Relaxed point defects in Ni4In2N (I41/amd)

Each is one defect in a periodic cell, named by the atoms that it adds and removes. Nearby atoms may have rearranged, and its site needn't be the most stable one. Unless it was free, the lattice is the bulk crystal's, which may come from another functional.

One interstitial H atom (HIn16N8Ni32), relaxed in r2SCAN with the lattice free:
57
Lattice="2.6114 -2.2067 -12.61 2.6868 -9.7466 -12.7974 -12.9991 12.0299 25.8256" pbc="T T T"
Ni 3.053 -8.982 -17.932
N 3.148 -9.035 -16.02
Ni 3.136 -7.153 -15.963
N 3.106 -5.269 -15.925
In 1.324 -7.152 -13.784
In 0.07 -4.746 -11.389
Ni 2.089 -6.618 -11.303
Ni 2.036 -2.849 -11.211
Ni 0.234 -6.676 -9.396
Ni 0.188 -2.908 -9.316
Ni -1.722 -4.756 -9.2
In 0.303 -4.835 -7.426
In 0.268 -1.069 -7.332
Ni -1.642 -2.933 -7.236
Ni 0.407 -3.004 -5.232
In -1.502 -4.878 -5.141
Ni -3.443 -2.964 -5.027
In -1.54 -1.096 -5.045
Ni 0.483 -1.177 -3.251
Ni -1.433 -3.043 -3.185
N -3.362 -3.026 -3.114
Ni -3.378 -1.139 -3.07
Ni -1.464 0.74 -3.054
N -3.393 0.748 -3.014
Ni -3.297 -3.102 -1.265
Ni -3.302 0.667 -1.169
In -1.375 -1.243 -1.146
In -5.155 -1.156 -0.873
H -0.019 0.001 0.013
In -2.584 1.236 1.318
Ni -4.437 -0.588 1.614
In -6.364 1.322 1.591
Ni -4.442 3.181 1.71
Ni -6.275 -0.661 3.499
N -4.346 -0.669 3.459
Ni -4.361 1.219 3.515
Ni -6.305 3.122 3.63
N -4.377 3.105 3.558
Ni -8.222 1.256 3.696
In -6.199 1.176 5.49
Ni -4.296 3.043 5.471
In -6.237 4.957 5.585
Ni -8.146 3.083 5.677
Ni -6.097 3.012 7.681
In -8.007 1.148 7.776
In -8.042 4.914 7.87
Ni -6.016 4.835 9.644
Ni -7.927 2.987 9.761
Ni -7.973 6.755 9.841
Ni -9.775 2.928 11.656
Ni -9.828 6.698 11.748
In -7.808 4.825 11.833
In -9.063 7.231 14.229
N -10.845 5.348 16.37
Ni -10.874 7.232 16.408
N -10.886 9.114 16.464
Ni -10.792 9.061 18.376
